Relaxed crystal structures

BaPb (Cmcm), relaxed in LDA:
{"group": "Cmcm", "cell": {"a": 5.227, "b": 12.445, "c": 4.725}, "sites": [["Ba", "4c", 0, 0.1335, 0.25], ["Pb", "4c", 0, 0.4214, 0.25]]}
